Relaxed structures: I4/mmm In(110) on Fm-3m SrS(100)

8 cells of In(110) on 5 of SrS(100), with [001] along [01-3]; the film is strained by +1.8% and +0.9% in the plane and −2.4% along its normal. The learned potential PET-MAD placed the film on the substrate, for up to three pairs of terminations. DFT then relaxed up to 6 Å on each side of the interface, with the rest of the substrate held and the rest of the film rigid, and the same atoms of each slab alone.

The interface (In40S30Sr30), relaxed in r2SCAN+rVV10:
100
Lattice="4.2603 8.5205 0 -8.5205 4.2603 0 0 0 40.96" pbc="T T F"
Sr -2.126 2.133 6.81
S -8.517 4.264 6.764
S -4.257 4.264 6.764
S 0.004 4.264 6.764
Sr -6.387 6.393 6.81
Sr -2.126 6.393 6.81
Sr 2.134 6.393 6.81
S -4.257 8.524 6.764
S 0.004 8.524 6.764
Sr -2.126 10.653 6.81
S -2.127 2.134 9.767
Sr -8.516 4.264 9.752
Sr -4.255 4.264 9.752
Sr 0.005 4.264 9.752
S -6.387 6.395 9.767
S -2.127 6.395 9.767
S 2.133 6.395 9.767
Sr -4.255 8.524 9.752
Sr 0.005 8.524 9.752
S -2.127 10.655 9.767
S 0 0 12.774
Sr -2.13 2.13 12.774
S -4.26 4.26 12.774
S 0 4.26 12.774
Sr -6.39 6.39 12.774
Sr -2.13 6.39 12.774
Sr 2.13 6.39 12.774
S -4.26 8.521 12.774
S 0 8.521 12.774
Sr -2.13 10.651 12.774
Sr 0 0 15.787
S -2.13 2.13 15.787
Sr -4.26 4.26 15.787
Sr 0 4.26 15.787
S -6.39 6.39 15.787
S -2.13 6.39 15.787
S 2.13 6.39 15.787
Sr -4.26 8.521 15.787
Sr 0 8.521 15.787
S -2.13 10.651 15.787
S -0.002 0.002 18.809
Sr -2.13 2.123 18.779
S -4.253 4.263 18.802
S 0.002 4.258 18.789
Sr -6.386 6.391 18.78
Sr -2.129 6.4 18.789
Sr 2.129 6.395 18.799
S -4.267 8.527 18.797
S 0.012 8.52 18.822
Sr -2.12 10.652 18.792
S -2.14 6.382 21.74
S -2.116 10.669 21.731
S -2.112 2.115 21.764
Sr -4.242 4.269 21.803
Sr -0.021 4.288 21.759
S -6.391 6.418 21.757
S 2.117 6.377 21.82
Sr -4.218 8.54 21.794
Sr -4.222 12.741 21.818
Sr -0.049 8.518 21.868
In -1.551 2.152 24.497
In -6.538 6.848 24.589
In 1.75 5.689 24.699
In -5.955 3.77 24.849
In -1.429 5.24 25.137
In -2.974 8.095 25.149
In -0.125 9.664 25.342
In 3.81 7.873 25.364
In -4.129 6.22 27.346
In -5.102 9.252 27.341
In -3.209 3.371 27.355
In -7.462 5.518 27.432
In -0.834 7.353 27.419
In -2.243 10.785 27.442
In 0.216 4.216 27.488
In 2.062 8.928 27.533
In -0.421 0.466 29.951
In -4.681 2.596 29.951
In -1.486 3.661 29.951
In 1.709 4.726 29.951
In -5.746 5.791 29.951
In -2.551 6.856 29.951
In 0.644 7.921 29.951
In -3.616 10.051 29.951
In -2.55 1.523 32.23
In 0.645 2.588 32.23
In -6.81 3.653 32.23
In -3.615 4.718 32.23
In -0.42 5.784 32.23
In 2.775 6.849 32.23
In -4.68 7.914 32.23
In -1.485 8.979 32.23
In -0.42 0.464 34.532
In -4.68 2.594 34.532
In -1.485 3.659 34.532
In 1.711 4.724 34.532
In -5.745 5.79 34.532
In -2.55 6.854 34.532
In 0.646 7.92 34.532
In -3.615 10.05 34.532

The strained slab of I4/mmm In(110) alone (In40), relaxed in r2SCAN+rVV10:
40
Lattice="4.2603 8.5205 0 -8.5205 4.2603 0 0 0 22.4" pbc="T T F"
In -1.072 2.234 6.633
In -5.332 4.364 6.633
In -2.137 5.429 6.633
In 1.058 6.494 6.633
In -6.398 7.559 6.633
In -3.202 8.624 6.633
In -0.007 9.689 6.633
In -4.267 11.819 6.633
In -3.202 3.294 8.97
In -0.007 4.359 8.97
In -7.462 5.424 8.97
In -4.267 6.489 8.97
In -1.072 7.554 8.97
In 2.123 8.619 8.97
In -5.332 9.684 8.97
In -2.137 10.749 8.97
In -1.072 2.231 11.2
In -5.332 4.361 11.2
In -2.137 5.426 11.2
In 1.059 6.491 11.2
In -6.397 7.556 11.2
In -3.202 8.621 11.2
In -0.007 9.686 11.2
In -4.267 11.816 11.2
In -3.201 3.288 13.479
In -0.006 4.354 13.479
In -7.461 5.419 13.479
In -4.266 6.484 13.479
In -1.071 7.549 13.479
In 2.124 8.614 13.479
In -5.331 9.679 13.479
In -2.136 10.744 13.479
In -1.071 2.229 15.781
In -5.331 4.359 15.781
In -2.135 5.425 15.781
In 1.06 6.49 15.781
In -6.396 7.555 15.781
In -3.201 8.62 15.781
In -0.005 9.685 15.781
In -4.266 11.815 15.781
